Relaxed crystal structures

CdIn2SnO6 (R3), relaxed in r2SCAN:
{"group": "R3", "cell": {"a": 5.516, "c": 14.631}, "sites": [["Cd", "3a", 0, 0, 0], ["In", "3a", 0, 0, 0.219], ["In", "3a", 0, 0, 0.7259], ["Sn", "3a", 0, 0, 0.5167], ["O", "9b", -0.0201, 0.7071, 0.6144], ["O", "9b", 0.0124, 0.3207, 0.1209]]}

ZnGa2SnO6 (R3), relaxed in r2SCAN:
{"group": "R3", "cell": {"a": 5.141, "c": 13.734}, "sites": [["Zn", "3a", 0, 0, 0], ["Ga", "3a", 0, 0, 0.2188], ["Ga", "3a", 0, 0, 0.7204], ["Sn", "3a", 0, 0, 0.5101], ["O", "9b", -0.0234, 0.69, 0.616], ["O", "9b", -0.0174, 0.2958, 0.1174]]}

PbZnIn2O6 (R3), relaxed in r2SCAN:
{"group": "R3", "cell": {"a": 5.478, "c": 14.505}, "sites": [["Zn", "3a", 0, 0, 0], ["In", "3a", 0, 0, 0.2198], ["In", "3a", 0, 0, 0.7178], ["Pb", "3a", 0, 0, 0.5051], ["O", "9b", 0.0066, 0.7023, 0.6131], ["O", "9b", -0.0006, 0.2934, 0.1117]]}

CdGa2GeO6 (R3), relaxed in r2SCAN:
{"group": "R3", "cell": {"a": 5.121, "c": 13.767}, "sites": [["Cd", "3a", 0, 0, 0], ["Ga", "3a", 0, 0, 0.2213], ["Ga", "3a", 0, 0, 0.7323], ["Ge", "3a", 0, 0, 0.527], ["O", "9b", -0.051, 0.6972, 0.6203], ["O", "9b", 0.0052, 0.3312, 0.1308]]}

CdGa2SnO6 (R3), relaxed in r2SCAN:
{"group": "R3", "cell": {"a": 5.26, "c": 13.876}, "sites": [["Cd", "3a", 0, 0, 0], ["Ga", "3a", 0, 0, 0.2258], ["Ga", "3a", 0, 0, 0.7304], ["Sn", "3a", 0, 0, 0.5195], ["O", "9b", -0.0554, 0.6882, 0.625], ["O", "9b", -0.0234, 0.3009, 0.1303]]}
